Relaxed structures: amorphous SiO2/HfO2 with an oxide layer of 75% Ra and 25% Sc

Each slab has the added oxide between SiO2 below and HfO2 above. Learned potentials melted, quenched and relaxed it. DFT then relaxed only its middle, for up to 12 steps.

A slab (Hf24O105Ra6Sc2Si24), relaxed in r2SCAN:
161
Lattice="10.5 0 0 0 10.5 0 0 0 30" pbc="T T F"
O 4.412 6.795 5.392
O 7.144 5.593 5.493
O 6.762 8.245 5.532
O 9.366 8.758 5.54
O 7.743 0.365 5.726
O 1.712 7.989 5.722
O 1.966 5.513 5.928
Si 6.051 6.814 5.907
O 9.973 4.476 5.975
Si 2.872 6.86 6.113
Si 7.913 9.271 6.121
O 7.751 3.126 6.271
Si 8.308 4.665 6.297
O 5.55 1.588 6.402
Si 0.274 8.526 6.36
Si 7.18 1.645 6.601
Si 0.908 4.649 6.834
O 0.64 10.018 6.851
O 3.124 0.401 6.952
O 1.903 3.441 7.357
Si 4.538 0.977 7.52
O 5.881 6.712 7.519
O 10.245 7.582 7.56
O 8.402 5.485 7.694
O 3.268 7.054 7.69
Si 1.796 0.036 7.822
O 7.734 9.245 7.769
O 4.245 4.676 7.895
O 7.498 1.3 8.179
O 0.429 5.288 8.266
Si 4.544 6.226 8.277
Si 9.655 6.299 8.345
Si 3.195 3.532 8.369
O 5.365 10.351 8.37
O 4.045 2.17 8.478
O 1.057 1.199 8.717
Si 6.973 10.341 8.728
O 2.264 9.379 8.868
O 4.631 6.719 9.783
O 2.767 3.969 9.868
O 9.201 6.593 9.865
Si 0.779 1.033 10.347
O 7.026 10.18 10.289
Si 2.797 9.36 10.45
O 4.357 9.703 10.524
O 6.781 5.639 10.625
O 9.882 0.502 10.891
O 9.039 4.178 10.893
O 1.996 0.186 11.03
O 0.866 2.574 11.031
Si 8.383 5.697 10.984
Si 5.641 6.705 11.023
Si 5.786 9.722 11.24
Si 2.216 3.728 11.35
O 2.617 8.058 11.44
O 6.237 8.155 11.496
Si 10.245 3.699 11.845
O 1.008 4.776 11.767
O 4.68 6.403 12.276
O 8.799 8.991 12.261
O 5.718 0.315 12.405
O 8.472 6.259 12.448
Si 9.407 10.45 12.434
O 3.174 3.258 12.48
O 8.193 0.976 12.895
Si 3.551 7.554 12.854
Ra 0.371 7.232 13.169
O 9.911 3.138 13.257
O 4.095 8.904 13.472
O 0.125 10.468 13.487
Si 6.808 0.527 13.598
Sc 7.604 7.893 13.561
O 2.826 6.602 13.897
Ra 2.423 1.02 14.082
Ra 4.876 4.675 14.378
O 6.947 9.675 14.441
O 6.147 1.698 14.565
O 6.7 6.528 14.858
O 9.052 7.889 14.856
O 9.997 5.415 14.98
Hf 9.889 3.517 15.294
O 1.158 2.916 15.639
O 8.51 1.999 15.67
Sc 8.422 6.304 15.915
Si 6.929 1.987 16.017
Ra 4.807 8.755 16.129
Ra 9.475 9.953 16.247
O 6.355 3.366 16.601
O 2.505 0.181 16.735
O 6.747 0.678 17.011
O 8.738 4.417 17.045
O 8.149 7.681 17.381
O 3.196 7.056 17.451
Ra 2.33 4.128 17.692
Hf 1.968 0.47 18.539
Hf 7.515 3.904 18.498
O 0.666 2.066 18.602
O 0.681 9.179 18.657
O 0.93 6.028 18.816
O 5.904 9.167 18.825
O 6.563 5.76 18.921
Hf 6.926 0.617 19.025
O 5.984 2.446 18.957
Hf 2.202 7.618 18.959
Hf 7.438 7.742 19.134
O 8.432 1.955 19.218
O 3.303 1.68 19.378
O 3.095 9.516 19.491
O 8.38 9.705 19.527
O 3.84 4.322 19.921
O 9.022 4.309 19.855
Hf 10.166 2.422 20.233
O 3.74 7.222 20.277
O 9.008 7.316 20.275
Hf 4.681 2.55 20.424
Hf 5.13 5.7 20.439
Hf 10.325 5.727 20.401
Hf 10.138 9.159 20.393
Hf 4.728 9.073 20.471
O 0.493 0.518 20.813
O 5.779 0.491 20.802
O 0.848 3.979 20.914
O 0.951 7.602 20.924
O 6.171 7.573 20.934
O 6.165 4.032 21.014
O 10.14 2.276 22.544
O 10.139 5.775 22.544
O 10.138 9.275 22.544
O 4.886 2.277 22.568
O 4.885 5.776 22.567
O 4.885 9.276 22.568
O 2.168 2.269 22.753
O 7.413 2.278 22.752
O 2.167 5.771 22.75
O 7.412 5.776 22.752
O 2.168 9.272 22.753
O 7.41 9.277 22.754
Hf 1.054 0.521 23.032
Hf 6.298 0.527 23.049
Hf 1.053 4.02 23.029
Hf 6.298 4.026 23.05
Hf 1.053 7.521 23.029
Hf 6.298 7.525 23.049
Hf 8.89 2.275 24.132
Hf 3.632 5.77 24.149
Hf 8.89 5.774 24.131
Hf 8.889 9.275 24.131
Hf 3.633 2.27 24.151
Hf 3.633 9.27 24.151
O 4.928 0.524 24.523
O 10.181 0.525 24.499
O 4.929 4.024 24.525
O 10.184 4.022 24.5
O 4.929 7.522 24.524
O 10.182 7.526 24.498
O 2.485 0.52 24.572
O 7.742 0.528 24.567
O 2.485 4.021 24.567
O 7.744 4.027 24.568
O 2.485 7.52 24.567
O 7.743 7.525 24.566

A slab (Hf24O105Ra6Sc2Si24), relaxed in r2SCAN:
161
Lattice="10.5 0 0 0 10.5 0 0 0 30" pbc="T T F"
O 4.008 6.889 5.409
O 0.987 2.714 5.547
O 1.86 5.415 5.535
O 1.375 8.033 5.593
O 0.278 0.039 5.739
O 5.607 4.732 5.779
O 6.736 7.254 5.793
O 9.162 8.438 5.947
Si 2.464 6.873 6.005
O 5.872 1.86 6.13
Si 5.41 6.345 6.103
Si 0.933 4.253 6.168
Si 0.179 8.973 6.246
O 9.908 4.815 6.274
Si 1.073 1.298 6.398
O 6.916 9.828 6.392
O 2.594 0.757 6.619
Si 6.163 3.413 6.596
O 7.766 3.491 6.615
Si 7.649 8.38 6.584
Si 6.219 0.589 7.127
Si 8.824 4.387 7.414
O 2.664 7.051 7.625
O 1.383 4.031 7.698
O 5.21 6.527 7.701
O 4.829 0.07 7.823
O 0.377 8.959 7.844
O 0.527 1.597 7.928
Si 3.307 0.58 8.074
O 5.564 3.476 8.097
O 8.032 5.595 8.094
O 7.292 1.156 8.239
O 7.77 8.082 8.195
Si 3.836 6.4 8.552
O 3.392 2.081 8.697
Si 0.557 3.048 8.677
O 9.531 3.603 8.655
O 3.46 4.846 8.675
Si 4.21 3.451 8.961
O 2.446 10.055 9.037
Si 7.995 6.814 9.127
Si 0.756 9.598 9.247
Si 8.195 0.704 9.642
O 9.849 10.471 9.605
O 9.429 6.828 9.811
O 4.168 7.103 9.966
O 1.207 3.187 10.147
O 6.839 6.564 10.247
O 7.242 10.022 10.282
O 4.75 3.502 10.467
O 0.838 8.497 10.466
O 8.445 1.868 10.688
O 1.068 5.809 10.847
Si 0.063 7.104 10.945
Si 5.433 6.998 10.994
Si 1.279 4.284 11.407
O 5.679 8.42 11.714
Si 6.653 9.775 11.786
Si 4.429 4.18 11.889
O 5.108 5.693 11.95
Ra 8.075 4.217 12.055
O 2.811 4.257 12.058
O 5.889 0.59 12.325
O 9.813 7.159 12.335
Ra 10.436 0.543 12.435
O 0.22 3.769 12.469
O 7.916 9.435 12.733
O 5.263 3.224 12.896
O 3.522 1.29 13.335
Si 5.059 1.585 13.352
Hf 8.775 8.103 13.926
O 7.859 6.248 14.172
O 10.445 9.012 14.278
Ra 1.896 2.894 14.617
O 9.74 1.247 14.82
O 5.903 1.578 14.781
Si 6.824 6.066 15.447
O 5.719 7.255 15.523
O 6.347 4.582 15.687
O 8.284 8.922 15.74
O 1.765 5.176 16.008
Hf 9.98 10.197 16.007
O 1.478 10.374 16.101
Si 5.316 1.215 16.285
O 3.795 1.745 16.328
Ra 2.905 7.707 16.269
Ra 8.459 3.064 16.373
O 5.384 10.13 16.517
O 7.775 6.45 16.802
Sc 6.456 8.547 16.947
O 1.385 2.613 17.226
Hf 2.429 0.833 17.505
O 6.133 1.92 17.545
O 9.358 0.811 17.617
Hf 1.541 4.485 17.753
O 0.067 8.353 17.831
Hf 9.135 7.028 18.106
O 10.161 5.178 18.161
O 5.113 7.918 18.306
O 2.821 9.435 18.289
O 3.055 5.552 18.495
Ra 5.763 5.114 18.619
O 7.852 8.592 18.691
O 3.812 1.31 19.125
O 8.423 3.15 19.102
O 1.069 0.9 19.175
Hf 5.793 1.415 19.525
Hf 9.493 1.415 19.497
Sc 1.133 9.15 19.503
O 8.158 6.191 19.7
O 7.656 0.612 19.901
Hf 3.997 8.541 19.877
O 2.356 3.634 20.019
O 2.26 7.545 19.968
Hf 9.396 4.682 20.097
Hf 2.41 1.581 20.533
Hf 2.648 5.606 20.484
Hf 7.837 9.238 20.479
O 5.571 9.921 20.539
O 9.833 9.915 20.488
O 5.488 2.975 20.57
O 0.326 6.096 20.605
O 4.59 6.563 20.641
O 10.451 2.925 20.653
O 2.515 10.054 20.775
O 3.81 1.305 22.239
O 9.06 1.308 22.228
O 3.81 4.804 22.239
O 9.064 4.81 22.225
O 3.806 8.312 22.24
O 9.06 8.319 22.225
O 1.092 1.309 22.431
O 6.338 1.306 22.433
O 1.092 4.806 22.427
O 6.338 4.809 22.426
O 1.089 8.311 22.432
O 6.336 8.309 22.427
Hf 5.225 3.057 22.72
Hf 10.477 3.057 22.71
Hf 5.223 6.558 22.72
Hf 10.479 6.558 22.709
Hf 5.221 10.058 22.723
Hf 10.475 10.061 22.713
Hf 2.562 1.306 23.825
Hf 7.815 1.307 23.816
Hf 2.561 4.804 23.823
Hf 7.814 4.809 23.81
Hf 2.56 8.308 23.826
Hf 7.813 8.309 23.812
O 1.413 3.058 24.247
O 3.858 3.053 24.196
O 6.669 3.062 24.241
O 9.108 3.06 24.181
O 1.416 6.555 24.241
O 3.859 6.556 24.196
O 6.67 6.56 24.239
O 9.111 6.561 24.178
O 1.414 10.059 24.247
O 3.857 10.057 24.201
O 6.668 10.056 24.245
O 9.109 10.061 24.188

A slab (Hf24O105Ra6Sc2Si24), relaxed in r2SCAN:
161
Lattice="10.5 0 0 0 10.5 0 0 0 30" pbc="T T F"
O 7.545 0.778 5.358
O 10.329 0.141 5.474
O 1.851 8.677 5.586
O 4.796 1.503 5.702
O 2.401 5.958 5.804
O 2.276 0.732 5.852
O 6.737 3.185 5.87
Si 8.825 0.057 6.086
Si 6.364 1.635 6.115
O 4.416 7.71 6.087
O 8.548 8.969 6.081
Si 2.773 7.508 6.239
Si 1.202 10.078 6.179
O 6.147 5.694 6.282
O 2.776 3.269 6.362
Si 3.366 1.736 6.469
O 0.393 4.509 6.818
Si 2.027 4.667 6.771
Si 6.69 4.343 6.982
O 9.346 6.672 7.022
Si 5.548 6.995 7.043
Si 8.456 7.984 7.347
O 8.212 4.478 7.525
O 8.913 0.657 7.618
Si 9.656 5.201 7.633
O 6.854 7.806 7.555
O 6.475 1.238 7.697
O 2.497 7.604 7.839
O 0.888 9.844 7.77
O 3.584 1.217 7.984
O 5.593 3.934 8.124
O 2.55 5.073 8.26
O 4.798 6.534 8.403
Si 7.773 1.135 8.681
Si 3.217 6.475 8.749
O 9.142 8.653 8.652
Si 0.05 9.358 9.072
O 10.115 5.268 9.181
O 8.301 2.49 9.326
Si 3.928 0.962 9.502
O 0.577 2.823 9.523
Si 5.348 3.7 9.746
O 4.718 10.082 9.68
O 7.351 0.088 9.808
O 10.394 0.227 9.933
O 4.96 2.145 9.959
O 0.828 8.334 10.056
O 2.464 1.031 10.195
Si 0.906 1.417 10.311
Si 0.091 4.183 10.304
O 2.929 6.871 10.319
O 6.727 4.141 10.485
Si 6.104 9.816 10.545
Si 7.998 3.196 10.738
O 4.305 4.386 10.833
O 6.37 8.322 10.862
Si 2.005 7.987 11.089
O 9.245 4.059 11.199
O 1.165 4.372 11.537
O 2.861 9.275 11.687
O 5.816 0.222 11.922
O 0.567 1.78 11.86
O 7.776 2.079 11.852
Si 4.168 3.731 12.376
O 2.926 2.673 12.469
Si 1.34 3.047 12.536
Si 6.495 1.5 12.614
O 1.53 7.633 12.649
O 5.422 2.732 12.777
Ra 5.203 7.126 12.753
Si 2.266 9.068 13.247
O 3.964 4.819 13.504
O 1.27 10.183 13.869
O 6.984 1.056 14.058
O 0.847 3.05 14.055
O 3.439 8.823 14.324
Sc 0.147 1.178 14.834
Ra 4.071 1.173 14.966
O 5.831 6.798 15.237
Ra 2.12 4.941 15.646
Hf 7.498 0.968 15.958
O 9.463 10.163 16.035
O 9.188 2.205 16.082
O 6.714 9.619 16.179
O 1.259 1.261 16.395
O 6.122 2.119 16.488
Sc 5.323 8.046 16.484
Ra 1.548 8.938 16.524
O 3.38 2.99 16.783
Ra 6.252 4.715 16.758
O 9.753 7.296 16.896
O 3.453 6.98 17.083
Hf 8.394 8.823 17.273
O 6.845 7.647 17.745
Hf 10.064 1.532 17.789
O 3.493 10.396 17.81
Hf 2.704 1.857 18.149
O 8.185 0.348 18.203
O 0.88 2.876 18.44
O 1.23 5.409 18.491
O 0.715 0.081 18.601
O 8.322 5.346 18.63
Hf 10.014 6.532 18.688
O 4.418 4.914 18.853
Hf 3.139 6.556 18.998
O 9.262 8.353 19.24
O 4.502 1.679 19.254
O 1.326 7.767 19.305
O 9.077 2.526 19.487
O 4.276 8.148 19.47
Hf 4.239 10.174 19.691
Hf 7.827 0.964 20.079
O 2.692 2.853 20.144
Hf 1.16 4.093 20.117
O 6.627 2.638 20.175
Hf 4.672 3.513 20.238
Hf 8.024 4.159 20.196
Hf 0.661 9.434 20.177
Ra 6.752 7.648 20.32
O 6.171 10.375 20.592
O 9.836 5.156 20.687
O 2.605 5.378 20.747
O 2.517 10.312 20.666
O 9.545 0.081 20.788
O 6.252 5.061 20.779
O 0.927 3.887 22.376
O 4.428 3.887 22.373
O 7.931 3.889 22.372
O 0.92 9.138 22.369
O 4.429 9.137 22.369
O 7.939 9.139 22.369
O 0.927 1.166 22.563
O 4.429 1.162 22.564
O 7.93 1.165 22.56
O 0.926 6.413 22.565
O 4.427 6.412 22.566
O 7.928 6.415 22.561
Hf 6.181 0.05 22.85
Hf 9.678 0.046 22.854
Hf 2.676 0.051 22.852
Hf 2.675 5.298 22.858
Hf 6.178 5.299 22.855
Hf 9.676 5.296 22.856
Hf 0.927 2.631 23.958
Hf 4.429 2.634 23.955
Hf 7.93 2.632 23.954
Hf 0.925 7.885 23.953
Hf 4.428 7.884 23.952
Hf 7.93 7.884 23.951
O 2.678 3.927 24.331
O 6.18 3.926 24.326
O 9.674 3.924 24.33
O 2.674 9.178 24.32
O 6.181 9.177 24.32
O 9.679 9.176 24.331
O 2.678 1.486 24.379
O 6.179 1.485 24.378
O 9.678 1.481 24.381
O 2.676 6.738 24.38
O 6.178 6.737 24.379
O 9.675 6.733 24.381

A slab (Hf24O105Ra6Sc2Si24), relaxed in r2SCAN:
161
Lattice="10.5 0 0 0 10.5 0 0 0 30" pbc="T T F"
O 3.939 5.173 5.413
O 6.318 6.711 5.39
O 1.421 1.264 5.644
O 8.316 8.392 5.569
O 9.181 1.003 5.71
O 1.202 4.577 5.708
O 3.978 0.631 5.845
O 0.269 9.429 5.845
O 8.992 4.563 5.907
O 10.44 6.802 5.916
O 5.67 9.144 5.877
O 6.534 1.057 6.069
Si 5.37 5.598 6.082
Si 0.126 0.5 6.228
O 6.305 4.277 6.238
Si 6.825 8.054 6.151
Si 2.709 4.539 6.301
Si 9.786 8.22 6.275
Si 10.389 5.257 6.389
Si 5.329 0.082 6.519
Si 2.78 1.459 6.513
O 3.137 3.019 6.598
Si 7.97 1.132 6.792
Si 7.769 4.099 6.897
O 8.038 2.604 7.427
O 4.993 6.322 7.482
O 2.613 5.385 7.685
O 0.086 0.824 7.84
O 7.034 8.044 7.78
O 9.595 8.329 7.89
O 8.042 10.459 7.904
O 2.591 0.856 8.014
O 10.423 5.112 8.024
O 5.168 0.045 8.142
O 7.86 4.992 8.246
Si 3.793 6.082 8.526
Si 8.206 8.943 8.469
Si 1.27 0.757 8.941
Si 9.235 4.966 9.116
O 3.296 7.393 9.283
O 4.456 5.073 9.674
Si 5.025 0.205 9.756
O 1.27 9.897 9.815
O 0.984 1.965 10.047
O 8.16 9.138 10.042
O 9.498 3.705 10.053
O 9.178 6.317 10.126
O 6.465 0.691 10.347
O 9.053 1.109 10.294
O 3.87 1.166 10.256
O 4.819 9.202 10.383
Si 3.863 7.971 10.71
Si 7.903 0.097 10.754
Si 9.989 2.336 10.802
O 6.871 5.522 10.931
Si 5.249 5.381 11.066
Si 8.074 6.485 11.432
Si 1.344 9.475 11.399
O 4.622 6.805 11.544
O 2.511 8.322 11.519
Sc 2.622 1.854 11.615
Sc 0.404 6.718 11.93
O 0.058 8.653 11.934
O 7.315 7.774 12.053
O 2.099 3.665 12.164
O 5.146 4.205 12.17
O 1.674 0.243 12.315
O 9.983 2.435 12.363
O 7.966 10.308 12.351
O 9.136 6.038 12.563
O 4.126 1.885 13.012
O 1.668 6.005 13.136
Si 7.245 9.025 13.1
Si 4.662 3.351 13.463
O 5.733 9.493 13.481
Si 1.951 4.468 13.575
Ra 8.699 3.927 14.153
O 3.531 4.277 14.217
Ra 10.352 0.147 14.462
Hf 5.155 0.67 14.462
O 5.826 2.848 14.5
O 8 8.741 14.494
O 0.922 3.994 14.707
O 3.584 0.347 15.41
O 8.837 1.915 15.778
O 6.461 0.223 15.925
O 6.981 6.469 15.955
Hf 6.687 8.477 16.105
O 4.728 8.254 16.382
O 1.272 9.744 16.497
Ra 4.692 5.075 16.569
Hf 7.187 1.999 16.847
Hf 3.178 9.514 16.937
O 7.571 4.044 17.161
Ra 0.873 3.727 17.354
O 5.207 2.468 17.492
Hf 7.788 5.943 17.739
O 7.682 8.161 17.777
O 2.838 5.404 18.274
O 9.654 5.759 18.364
O 7.713 1.096 18.49
O 4.136 10.472 18.514
O 2.463 8.574 18.589
Ra 10.345 9.19 18.779
Hf 4.537 1.865 19.245
O 2.669 2.428 19.172
O 6.439 5.822 19.259
O 10.236 2.274 19.394
Hf 8.344 2.107 20.082
O 6.34 2.826 20.056
Hf 2.748 5.781 20.128
O 1.129 6.973 20.202
Ra 6.779 9.032 20.239
Hf 3.07 9.449 20.215
Hf 10.1 5.797 20.367
O 1.508 0.176 20.458
O 1.239 4.334 20.518
Hf 1.284 2.187 20.58
O 8.565 4.133 20.849
O 4.236 4.297 20.793
Hf 6.261 4.663 20.794
O 3.806 7.543 20.842
O 8.737 0.436 20.933
O 4.228 0.512 20.902
O 8.92 7.323 20.852
O 0.033 2.235 22.514
O 5.284 2.236 22.516
O 0.034 5.744 22.512
O 5.284 5.74 22.515
O 0.036 9.242 22.513
O 5.285 9.241 22.515
O 2.757 2.245 22.709
O 8.006 2.246 22.709
O 2.757 5.744 22.71
O 8.005 5.745 22.708
O 2.757 9.244 22.708
O 8.008 9.243 22.709
Hf 3.872 0.494 22.998
Hf 9.122 0.494 22.997
Hf 3.871 3.995 23.002
Hf 9.12 3.996 22.998
Hf 3.872 7.495 22.999
Hf 9.122 7.494 22.996
Hf 1.286 2.241 24.098
Hf 6.536 2.242 24.1
Hf 1.285 5.743 24.098
Hf 6.537 5.743 24.1
Hf 1.286 9.243 24.098
Hf 6.538 9.242 24.099
O 2.433 0.493 24.522
O 5.244 0.495 24.471
O 7.685 0.493 24.522
O 10.493 0.494 24.47
O 2.434 3.993 24.526
O 5.243 3.993 24.473
O 7.684 3.995 24.525
O 10.493 3.995 24.468
O 2.434 7.493 24.523
O 5.243 7.497 24.471
O 7.685 7.492 24.524
O 10.493 7.496 24.47

A slab (Hf24O105Ra6Sc2Si24), relaxed in r2SCAN:
161
Lattice="10.5 0 0 0 10.5 0 0 0 30" pbc="T T F"
O 1.486 5.811 5.299
O 1.448 0.438 5.593
O 2.027 2.975 5.555
O 0.643 8.482 5.655
O 9.312 0.175 5.974
O 3.98 1.221 5.97
Si 1.259 4.335 6.012
O 6.756 0.891 6.136
O 10.128 4.132 6.052
Si 1.515 7.2 6.208
O 5.111 9.277 6.217
Si 0.287 9.986 6.215
Si 2.407 1.551 6.289
O 3.102 7.544 6.422
Si 5.26 0.381 6.541
Si 8.188 0.898 6.948
Si 4.492 8.036 7.1
O 7.865 5.227 7.229
O 8.543 2.497 7.275
Si 9.067 4.085 7.307
O 5.612 6.841 7.295
O 1.867 4.511 7.515
O 0.76 6.857 7.614
O 0.387 9.993 7.838
O 2.063 1.444 7.919
O 5.217 0.581 8.142
Si 6.961 6.324 8.094
O 8.077 10.421 8.293
Si 0.943 5.465 8.435
O 7.754 7.709 8.527
O 10.018 4.666 8.558
O 4.125 8.691 8.557
Si 0.948 0.635 8.839
Si 4.861 9.972 9.25
Si 7.732 9.157 9.256
O 10.381 1.718 9.38
O 6.564 5.349 9.371
O 1.462 5.902 9.885
O 6.24 9.37 9.888
O 1.584 10.293 10.044
O 8.287 3.285 10.074
O 4.13 0.305 10.397
O 8.776 9.081 10.483
Si 9.468 2.315 10.605
Si 7.208 4.42 10.624
O 6.036 3.47 11.343
Si 1.765 6.49 11.347
O 8.843 1.025 11.355
O 2.272 8.065 11.383
O 3.006 2.609 11.457
Si 1.67 9.596 11.49
Si 3.683 1.125 11.71
O 10.444 3.026 11.674
O 7.719 5.441 11.686
O 2.98 5.492 11.849
Si 9.161 10.004 11.762
O 0.204 9.634 12.147
O 0.515 6.467 12.333
O 2.657 0.036 12.403
Si 2.975 3.941 12.444
O 4.953 1.407 12.667
Si 5.669 2.906 12.842
Ra 5.887 6.672 12.847
O 8.296 9.712 13.073
Si 0.118 3.319 13.271
O 4.367 3.906 13.285
O 1.691 3.849 13.394
O 8.699 7.141 13.464
O 9.685 4.627 13.621
Si 10.032 6.214 13.614
O 6.629 2.899 14.074
Si 8.351 8.558 14.232
O 10.379 2.224 14.366
O 6.816 8.45 14.693
O 0.225 6.52 15.025
O 9.448 8.812 15.348
Ra 2.768 7.672 15.5
O 5.116 6.544 15.632
Ra 5.835 0.504 16.083
Ra 5.65 4.141 16.285
Ra 9.93 0.609 16.404
Ra 9.887 4.22 16.47
Sc 6.535 7.559 16.608
Sc 10.223 7.612 16.911
O 3.744 9.544 16.924
O 7.82 6.074 16.989
O 7.735 2.414 17.08
O 7.476 9.356 17.13
O 1.035 9.002 17.263
O 1.207 6.309 17.446
Hf 2.577 9.629 18.531
O 1.196 0.881 18.654
O 3.663 4.137 18.747
O 6.308 7.596 18.715
O 6.412 0.667 18.83
O 3.729 0.941 18.805
O 1.105 3.96 18.782
O 6.415 4.231 18.811
O 3.331 7.581 18.845
O 9.111 7.676 18.766
O 8.954 0.622 18.934
O 8.923 4.226 18.918
Hf 2.325 5.76 19.006
Hf 7.612 2.414 19.076
Hf 7.607 5.907 19.146
Hf 7.573 9.467 19.113
Hf 2.362 2.43 19.322
O 0.915 9.28 20.131
Hf 10.363 0.59 20.341
Hf 4.856 7.678 20.311
Hf 5.02 0.663 20.367
Hf 10.254 4.117 20.395
Hf 5.029 4.21 20.373
O 0.869 6.016 20.357
Hf 10.229 7.72 20.454
O 6.112 2.45 20.562
O 6.108 5.972 20.594
O 6.111 9.355 20.552
O 0.924 2.361 20.746
O 3.615 9.484 20.66
O 8.905 2.449 20.787
O 3.587 5.87 20.797
O 8.851 5.959 20.828
O 8.902 9.384 20.839
O 3.623 2.481 20.882
O 4.756 0.676 22.489
O 10.003 0.686 22.477
O 4.76 4.179 22.486
O 10.005 4.183 22.48
O 4.761 7.671 22.492
O 10.008 7.68 22.481
O 2.229 0.671 22.673
O 7.476 0.686 22.681
O 2.23 4.171 22.675
O 7.478 4.188 22.686
O 2.234 7.67 22.68
O 7.478 7.683 22.684
Hf 3.346 2.423 22.966
Hf 8.591 2.436 22.965
Hf 3.348 5.919 22.97
Hf 8.593 5.935 22.97
Hf 3.346 9.422 22.971
Hf 8.591 9.435 22.964
Hf 0.756 0.674 24.061
Hf 6.008 0.681 24.074
Hf 0.757 4.171 24.064
Hf 6.007 4.181 24.076
Hf 0.758 7.672 24.065
Hf 6.009 7.678 24.079
O 4.713 2.431 24.443
O 9.964 2.431 24.437
O 9.962 5.929 24.443
O 4.71 9.428 24.45
O 9.96 9.435 24.435
O 1.905 2.42 24.488
O 7.156 2.432 24.496
O 1.903 5.918 24.488
O 4.71 5.923 24.451
O 7.155 5.935 24.502
O 1.901 9.421 24.488
O 7.153 9.432 24.493

A slab (Hf24O105Ra6Sc2Si24), relaxed in r2SCAN:
161
Lattice="10.5 0 0 0 10.5 0 0 0 30" pbc="T T F"
O 3.78 10.468 5.282
O 1.109 0.936 5.361
O 6.567 9.819 5.541
O 9.047 0.356 5.571
O 8.426 7.992 5.699
Si 2.573 0.771 6.041
Si 8.095 9.594 6.073
Si 10.237 1.318 6.196
O 10.096 2.97 6.206
O 6.473 6.124 6.198
Si 5.128 10.182 6.206
O 3.135 2.263 6.38
O 8.878 5.301 6.445
Si 7.968 6.648 6.555
O 5.051 3.951 6.725
O 5.435 1.147 6.888
O 4.681 8.892 7.091
Si 4.541 2.48 7.176
Si 9.962 4.317 7.168
Si 5.628 5.337 7.348
O 0.673 5.413 7.447
O 2.347 10.496 7.477
O 8.275 9.634 7.685
O 10.433 0.871 7.75
O 2.32 7.533 7.866
O 4.578 6.407 7.956
O 7.896 7.128 8.124
Si 3.906 7.888 8.105
Si 0.96 6.769 8.341
O 10.276 7.886 8.329
O 6.603 4.826 8.547
Si 1.273 0.52 8.581
O 9.624 3.639 8.615
Si 8.754 8.41 8.637
O 4.354 2.448 8.782
O 1.884 1.865 9.295
O 3.931 8.506 9.608
O 2.745 4.349 9.697
Si 3.131 2.777 9.773
O 0.885 10.078 9.795
O 1.145 6.36 9.928
Si 6.827 4.551 10.126
Si 9.51 3.733 10.188
O 8.389 8.577 10.168
O 8.386 4.846 10.529
O 6.635 2.966 10.624
Si 1.707 5.077 10.74
O 9.143 2.309 10.832
O 0.43 3.998 10.856
O 5.889 5.559 10.924
O 7.575 0.343 11.078
Si 3.627 8.429 11.217
O 3.494 2.529 11.342
Si 7.669 1.925 11.367
Si 0.999 10.121 11.425
Si 8.403 9.479 11.488
O 3.756 6.839 11.638
O 2.144 8.982 11.679
O 9.991 9.637 11.895
O 4.723 9.277 12.007
O 1.161 0.994 12.236
Si 4.996 5.945 12.224
O 2.065 4.906 12.275
Sc 1.234 3.018 12.743
Si 4.063 2.983 12.812
O 7.781 8.9 12.831
O 4.703 4.481 12.911
O 7.717 2.119 12.991
O 5.187 1.902 13.231
O 5.782 6.8 13.33
Sc 5.855 8.854 13.493
O 2.877 2.841 13.892
Si 6.54 1.836 14.11
O 10.464 3.31 14.184
Ra 9.501 10.487 14.484
O 6.736 0.312 14.656
O 6.581 2.89 15.311
O 4.955 8.826 15.287
Ra 7.073 5.821 15.583
Si 10.104 3.55 15.721
O 9.144 2.295 16.165
O 9.483 4.976 16.225
O 7.696 8.402 16.235
Ra 3.936 3.472 16.436
Hf 6.154 9.831 16.513
O 0.092 9.167 16.594
O 0.946 3.619 16.726
Ra 2.778 8.204 16.953
O 5.38 1.185 17.162
Hf 7.339 2.423 17.391
O 7.908 0.107 17.627
O 6.409 4.087 17.64
Ra 0.805 1.114 17.745
Hf 9.046 8.639 17.685
O 5.122 9.135 18.049
Hf 0.09 4.956 18.133
O 1.619 6.111 18.435
O 9.348 6.629 18.546
O 2.82 10.305 18.64
O 9.098 3.182 18.704
O 3.424 2.588 18.852
O 4.138 6.755 18.908
Hf 4.46 0.684 19.133
O 7.586 8.479 19.24
O 9.791 9.973 19.192
O 6.726 1.76 19.272
Hf 7.693 0.068 19.78
O 0.849 3.969 19.81
Hf 5.451 8.058 19.792
Hf 2.68 6.613 20.256
O 5.814 10.064 20.289
Ra 5.958 4.024 20.421
O 6.608 6.503 20.369
Hf 8.505 6.795 20.408
O 1.331 8.14 20.436
O 0.896 1.464 20.55
Hf 2.501 2.848 20.584
Hf 9.754 2.967 20.579
Hf 0.381 9.754 20.83
O 8.8 1.221 21.102
O 3.76 1.392 21.078
O 3.256 4.748 21.066
O 8.871 4.801 21.057
O 3.894 8.033 21.091
O 9.181 8.486 21.221
O 5.081 3.035 22.801
O 10.329 3.035 22.796
O 5.081 6.537 22.802
O 10.332 6.531 22.794
O 5.084 10.032 22.8
O 10.331 10.032 22.795
O 2.556 3.038 22.997
O 7.802 3.036 22.989
O 2.554 6.539 22.996
O 7.804 6.539 22.988
O 2.553 10.039 22.997
O 7.806 10.036 22.989
Hf 3.67 1.288 23.289
Hf 8.919 1.288 23.277
Hf 3.67 4.789 23.286
Hf 8.918 4.787 23.275
Hf 3.668 8.29 23.288
Hf 8.92 8.287 23.276
Hf 1.083 3.037 24.382
Hf 6.336 3.035 24.383
Hf 1.082 6.535 24.382
Hf 6.337 6.537 24.383
Hf 1.081 10.036 24.383
Hf 6.338 10.034 24.383
O 10.289 4.787 24.75
O 2.229 1.288 24.812
O 5.044 1.286 24.758
O 7.485 1.286 24.805
O 10.29 1.286 24.75
O 2.23 4.787 24.81
O 5.042 4.789 24.758
O 7.483 4.787 24.802
O 2.228 8.287 24.811
O 5.042 8.291 24.758
O 7.485 8.285 24.806
O 10.288 8.287 24.75
